Relaxed structures: Fm-3m LiH(100) on Aem2 Bi2TeO5(100)

6 cells of LiH(100) on 1 of Bi2TeO5(100), with [01-1] along [001]; the film is strained by −2.6% and −2.9% in the plane and +1.2% along its normal. The learned potential PET-MAD placed the film on the substrate, for up to three pairs of terminations. DFT then relaxed up to 6 Å on each side of the interface, with the rest of the substrate held and the rest of the film rigid, and the same atoms of each slab alone.

The interface (16 Bi, 54 H, 54 Li, 40 O and 8 Te atoms), relaxed in r2SCAN+rVV10:
172
Lattice="5.4944 0 0 2.7472 8.2197 0 0 0 53.76" pbc="T T F"
O 1.599 2.393 6.896
O 7.108 5.812 6.898
Bi 5.737 4.11 7.479
Te 2.973 1.324 7.593
Te 2.977 6.899 7.591
O 4.063 2.601 8.434
O 4.079 5.635 8.437
O 2.122 0.672 9.124
O 7.615 7.555 9.118
O 6.392 4.103 9.417
Bi 2.832 4.109 10.456
Bi 5.724 1.394 10.581
Bi 5.723 6.827 10.582
O 1.771 2.643 11.633
O 7.265 5.577 11.633
O 1.351 0 11.843
O 4.098 0 11.843
O 4.518 2.643 12.052
O 4.518 5.577 12.052
Bi 2.979 1.397 13.105
Bi 2.979 6.823 13.105
Bi 5.573 4.11 13.231
O 3.633 4.11 14.252
O 4.872 0.735 14.574
O 4.872 7.485 14.574
O 1.323 2.611 15.254
O 6.817 5.608 15.254
Te 5.772 1.31 16.098
Te 5.772 6.91 16.098
Bi 2.903 4.11 16.181
O 4.426 2.386 16.846
O 4.426 5.833 16.846
O 1.679 2.386 18.36
O 7.174 5.833 18.36
Bi 5.65 4.11 19.026
Te 3.025 1.31 19.108
Te 3.025 6.91 19.108
O 4.07 2.611 19.952
O 4.07 5.608 19.952
O 2.125 0.735 20.632
O 7.62 7.485 20.632
O 6.38 4.11 20.954
Bi 2.825 4.11 21.976
Bi 5.727 1.397 22.101
Bi 5.727 6.823 22.101
O 1.771 2.643 23.154
O 7.265 5.577 23.154
O 1.351 0 23.364
O 4.098 0 23.364
O 4.526 2.642 23.583
O 4.527 5.576 23.584
Bi 2.974 1.399 24.621
Bi 2.973 6.822 24.621
Bi 5.566 4.109 24.763
O 3.639 4.105 25.769
O 4.822 0.715 26.12
O 4.821 7.5 26.126
O 1.362 2.541 26.792
O 6.858 5.676 26.791
Te 5.736 1.301 27.633
Te 5.738 6.913 27.637
Bi 2.954 4.106 27.71
O 4.448 2.468 28.349
O 4.453 5.74 28.349
Li 4.484 2.683 30.389
Li 4.486 5.516 30.39
H 3.09 4.099 30.607
H 5.854 1.343 30.728
H 5.888 4.099 30.695
H 5.855 6.855 30.73
H 3.059 1.333 30.762
H 3.059 6.865 30.762
Li 1.722 2.723 30.874
Li 7.216 5.474 30.875
Li 4.449 8.212 30.882
Li 7.196 8.206 30.882
Li 5.795 4.098 32.728
Li 3.106 1.38 32.784
Li 5.813 1.382 32.795
H 1.72 2.738 32.763
H 4.463 2.73 32.814
Li 3.139 4.098 32.759
H 4.463 5.467 32.814
H 7.214 5.458 32.764
Li 3.107 6.816 32.784
Li 5.813 6.815 32.795
H 4.458 8.211 32.787
H 7.206 8.205 32.787
H 3.084 1.358 34.798
H 5.837 1.358 34.796
Li 1.713 2.737 34.798
Li 4.463 2.734 34.794
H 3.084 4.098 34.799
H 5.84 4.098 34.803
Li 4.463 5.462 34.794
Li 7.208 5.459 34.798
H 3.084 6.838 34.798
H 5.837 6.838 34.796
Li 4.46 8.21 34.801
Li 7.207 8.205 34.801
Li 3.087 1.358 36.816
Li 5.834 1.358 36.816
H 1.713 2.728 36.816
H 4.46 2.728 36.816
Li 3.087 4.098 36.816
Li 5.834 4.098 36.816
H 4.46 5.468 36.816
H 7.207 5.468 36.816
Li 3.087 6.838 36.816
Li 5.834 6.838 36.816
H 4.46 8.207 36.816
H 7.207 8.207 36.816
H 3.087 1.358 38.836
H 5.834 1.358 38.836
Li 1.713 2.728 38.836
Li 4.46 2.728 38.836
H 3.087 4.098 38.836
H 5.834 4.098 38.836
Li 4.46 5.468 38.836
Li 7.207 5.468 38.836
H 3.087 6.838 38.836
H 5.834 6.838 38.836
Li 4.46 8.207 38.836
Li 7.207 8.207 38.836
Li 3.087 1.358 40.856
Li 5.834 1.358 40.856
H 1.713 2.728 40.856
H 4.46 2.728 40.856
Li 3.087 4.098 40.856
Li 5.834 4.098 40.856
H 4.46 5.468 40.856
H 7.207 5.468 40.856
Li 3.087 6.838 40.856
Li 5.834 6.838 40.856
H 4.46 8.207 40.856
H 7.207 8.207 40.856
H 3.087 1.358 42.876
H 5.834 1.358 42.876
Li 1.713 2.728 42.876
Li 4.46 2.728 42.876
H 3.087 4.098 42.876
H 5.834 4.098 42.876
Li 4.46 5.468 42.876
Li 7.207 5.468 42.876
H 3.087 6.838 42.876
H 5.834 6.838 42.876
Li 4.46 8.207 42.876
Li 7.207 8.207 42.876
Li 3.084 1.358 44.874
Li 5.832 1.358 44.874
H 1.714 2.728 44.874
H 4.462 2.728 44.874
Li 3.084 4.098 44.874
Li 5.832 4.098 44.874
H 4.462 5.468 44.874
H 7.209 5.468 44.874
Li 3.084 6.838 44.874
Li 5.832 6.838 44.874
H 4.462 8.208 44.874
H 7.209 8.208 44.874
Li 1.712 2.727 46.816
Li 4.459 2.727 46.816
Li 4.459 5.467 46.816
Li 7.207 5.467 46.816
Li 4.459 8.207 46.816
Li 7.207 8.207 46.816
H 3.087 1.359 46.877
H 5.834 1.359 46.877
H 3.087 4.099 46.877
H 5.834 4.099 46.877
H 3.087 6.839 46.877
H 5.834 6.839 46.877

The strained slab of Fm-3m LiH(100) alone (54 H and 54 Li atoms), relaxed in r2SCAN+rVV10:
108
Lattice="5.4944 0 0 2.7472 8.2197 0 0 0 30.24" pbc="T T F"
H 3.081 1.356 7.075
H 5.829 1.356 7.075
Li 1.708 2.726 7.119
Li 4.455 2.726 7.119
H 3.081 4.096 7.075
H 5.829 4.096 7.075
Li 4.455 5.466 7.119
Li 7.202 5.466 7.119
H 3.081 6.836 7.075
H 5.829 6.836 7.075
Li 4.455 8.206 7.119
Li 7.202 8.206 7.119
Li 3.081 1.357 9.078
Li 5.828 1.357 9.078
H 1.708 2.726 9.082
H 4.455 2.726 9.082
Li 3.081 4.096 9.078
Li 5.829 4.096 9.078
H 4.455 5.466 9.082
H 7.203 5.466 9.082
Li 3.081 6.836 9.078
Li 5.828 6.836 9.078
H 4.455 8.206 9.082
H 7.203 8.206 9.082
H 3.082 1.357 11.084
H 5.829 1.357 11.084
Li 1.708 2.726 11.082
Li 4.455 2.726 11.082
H 3.082 4.096 11.084
H 5.829 4.096 11.084
Li 4.455 5.466 11.082
Li 7.202 5.466 11.082
H 3.082 6.836 11.084
H 5.829 6.836 11.084
Li 4.455 8.206 11.082
Li 7.202 8.206 11.082
Li 3.083 1.356 13.081
Li 5.83 1.356 13.081
H 1.709 2.726 13.081
H 4.456 2.726 13.081
Li 3.083 4.096 13.081
Li 5.83 4.096 13.081
H 4.456 5.466 13.081
H 7.203 5.466 13.081
Li 3.083 6.836 13.081
Li 5.83 6.836 13.081
H 4.456 8.206 13.081
H 7.203 8.206 13.081
H 3.083 1.356 15.101
H 5.83 1.356 15.101
Li 1.709 2.726 15.101
Li 4.456 2.726 15.101
H 3.083 4.096 15.101
H 5.83 4.096 15.101
Li 4.456 5.466 15.101
Li 7.203 5.466 15.101
H 3.083 6.836 15.101
H 5.83 6.836 15.101
Li 4.456 8.206 15.101
Li 7.203 8.206 15.101
Li 3.083 1.356 17.121
Li 5.83 1.356 17.121
H 1.709 2.726 17.121
H 4.456 2.726 17.121
Li 3.083 4.096 17.121
Li 5.83 4.096 17.121
H 4.456 5.466 17.121
H 7.203 5.466 17.121
Li 3.083 6.836 17.121
Li 5.83 6.836 17.121
H 4.456 8.206 17.121
H 7.203 8.206 17.121
H 3.083 1.356 19.141
H 5.83 1.356 19.141
Li 1.709 2.726 19.141
Li 4.456 2.726 19.141
H 3.083 4.096 19.141
H 5.83 4.096 19.141
Li 4.456 5.466 19.141
Li 7.203 5.466 19.141
H 3.083 6.836 19.141
H 5.83 6.836 19.141
Li 4.456 8.206 19.141
Li 7.203 8.206 19.141
Li 3.08 1.357 21.139
Li 5.828 1.357 21.139
H 1.71 2.727 21.139
H 4.458 2.727 21.139
Li 3.08 4.096 21.139
Li 5.828 4.096 21.139
H 4.458 5.467 21.139
H 7.205 5.467 21.139
Li 3.08 6.836 21.139
Li 5.828 6.836 21.139
H 4.458 8.207 21.139
H 7.205 8.207 21.139
H 3.083 1.357 23.141
H 5.83 1.357 23.141
Li 1.708 2.725 23.08
Li 4.455 2.725 23.08
H 3.083 4.097 23.141
H 5.83 4.097 23.141
Li 4.455 5.465 23.08
Li 7.203 5.465 23.08
H 3.083 6.837 23.141
H 5.83 6.837 23.141
Li 4.455 8.205 23.08
Li 7.203 8.205 23.08
